Relaxed surfaces of Li7Nb9O18 (P-62m)

Miller indices refer to the conventional cell with roughly a = 5.1 Å, c = 15.8 Å. A slab's termination, or an adsorbate's site, needn't be the most stable one. Unless it was free, the lattice is the bulk crystal's, which may come from another functional.

A (11-23) slab (35 Li, 45 Nb and 90 O atoms), relaxed in r2SCAN with the first 56 atoms held:
170
Lattice="8.7696 0 0 4.3848 17.5896 0 0 0 26.1971" pbc="T T F"
Li 2.923 0.428 11.082
Li 5.846 0.428 11.082
Li 8.77 0.41 11.074
Li 4.385 6.249 11.062
Li 7.308 6.232 11.054
Li 10.231 6.232 11.054
Li 8.77 12.124 11.068
O 2.922 4.695 11.254
O 5.847 4.695 11.254
O 8.77 4.695 11.253
Nb 1.461 3.147 11.449
Nb 4.385 3.148 11.448
Nb 7.309 3.147 11.449
O 8.77 10.046 11.885
O 2.969 10.011 11.957
O 5.801 10.011 11.957
O 4.385 16.142 12.04
O 7.32 16.133 12.059
O 10.219 16.133 12.059
O 1.462 1.235 12.405
O 4.385 1.236 12.403
O 7.307 1.235 12.405
Nb 8.77 8.231 12.901
Nb 2.888 8.204 12.956
Nb 5.882 8.204 12.956
Nb 4.385 14.232 12.967
Nb 7.273 14.205 13.022
Nb 10.266 14.205 13.022
O 4.385 6.661 13.115
O 7.32 6.652 13.134
O 10.219 6.652 13.134
O 8.77 12.791 13.2
Li 2.923 5.139 13.337
Li 5.846 5.139 13.337
Li 8.77 5.156 13.346
O 5.801 12.757 13.271
O 11.738 12.757 13.271
Li 4.385 11.031 13.351
Li 5.846 16.924 13.365
Li 8.77 16.906 13.357
Li 11.693 16.924 13.365
O 1.462 3.602 13.538
O 4.385 3.602 13.536
O 7.307 3.602 13.538
Nb 2.924 2.054 13.732
Nb 5.846 2.054 13.732
Nb 8.77 2.055 13.731
O 7.354 8.918 14.24
O 10.185 8.918 14.24
O 4.385 8.953 14.169
O 5.834 15.04 14.342
O 8.77 15.049 14.324
O 11.705 15.04 14.342
O 2.922 0.142 14.688
O 5.847 0.142 14.688
O 8.77 0.143 14.687
O 4.373 10.752 7.098
O 7.311 0.106 7.549
O 1.464 0.124 7.567
O 4.381 0.118 7.562
Li 2.928 1.874 7.642
Li 5.849 1.887 7.632
Li 8.78 1.878 7.632
O 1.462 3.292 8.005
O 4.387 3.294 8.006
O 7.308 3.292 8.004
Nb 2.92 10.237 8.322
Nb 8.842 10.217 8.436
Nb 5.746 10.3 8.428
O 7.253 8.862 8.462
Nb 4.388 16.673 8.541
Nb 7.308 16.672 8.548
Nb 10.23 16.68 8.542
O 4.391 8.7 8.613
O 10.242 8.734 8.552
O 5.847 15.225 8.551
O 8.775 15.227 8.569
O 11.689 15.229 8.571
Li 2.949 7.09 8.881
Li 5.822 7.102 8.852
Li 8.792 7.054 8.888
O 1.463 5.688 9.034
O 4.386 5.687 9.036
O 7.311 5.694 9.028
Nb 2.924 4.191 9.14
Nb 5.847 4.194 9.14
Nb 8.77 4.189 9.138
O 7.324 11.148 9.416
O 4.318 11.093 9.648
O 10.263 11.116 9.576
O 5.851 17.243 9.975
O 8.769 17.258 9.973
O 11.691 17.277 9.962
O 2.923 2.375 10.187
O 5.847 2.378 10.187
O 8.77 2.375 10.188
Li 3.099 12.35 10.641
Nb 4.384 9.236 10.663
Nb 7.278 9.286 10.676
Nb 10.256 9.256 10.661
Nb 5.857 15.293 10.706
Nb 8.773 15.313 10.721
Nb 11.683 15.34 10.713
O 8.748 7.748 10.82
O 2.914 7.712 10.861
O 5.876 7.726 10.856
O 4.342 13.849 10.897
O 7.353 13.834 10.94
O 10.244 13.793 10.93
Li 8.765 10.101 15.109
Nb 4.373 7.129 15.193
Nb 10.237 7.103 15.226
Nb 8.775 13.155 15.203
Nb 7.291 7.111 15.254
Nb 5.868 13.131 15.292
Nb 11.678 13.128 15.294
O 2.924 5.567 15.416
O 5.848 5.562 15.411
O 8.745 5.556 15.409
Li 4.387 15.846 15.534
Li 1.455 4.096 15.591
Li 4.375 4.111 15.603
Li 7.299 4.13 15.633
O 4.393 11.666 15.551
Li 7.328 15.848 15.59
Li 10.218 15.849 15.592
O 7.403 11.641 15.67
O 10.153 11.636 15.653
O 2.924 2.495 15.802
O 5.852 2.505 15.811
O 8.762 2.498 15.808
Nb 1.46 0.974 16.01
Nb 4.387 0.978 16.009
Nb 7.308 0.976 16.01
O 2.924 7.819 16.536
O 5.801 7.828 16.516
O 8.786 7.835 16.504
O 4.388 13.998 16.615
O 7.361 13.968 16.617
O 10.201 13.953 16.625
O 5.852 16.625 17.045
O 8.775 16.626 17.081
O 11.688 16.626 17.05
O 1.454 4.461 17.526
Nb 2.895 6.002 17.532
Nb 8.854 6.048 17.493
Nb 5.731 6.067 17.495
Nb 4.399 12.06 17.507
O 4.367 4.493 17.578
Nb 10.399 11.949 17.615
Nb 7.18 11.993 17.634
Li 5.864 14.727 17.588
Li 11.69 14.725 17.595
Li 2.908 3.111 17.741
Li 5.855 3.174 17.808
Li 8.747 3.161 17.801
O 7.294 4.612 17.76
Li 8.787 14.481 17.821
Li 3.853 8.803 17.95
O 1.464 1.486 18.092
O 4.383 1.495 18.087
O 7.312 1.497 18.093
O 2.954 10.701 18.117
O 5.856 10.819 18.218
Nb 2.925 0.002 18.259
Nb 5.848 0.01 18.26
Nb 4.387 17.583 18.263
O 4.398 6.881 18.632
O 8.801 12.634 18.611
O 10.162 6.721 18.686
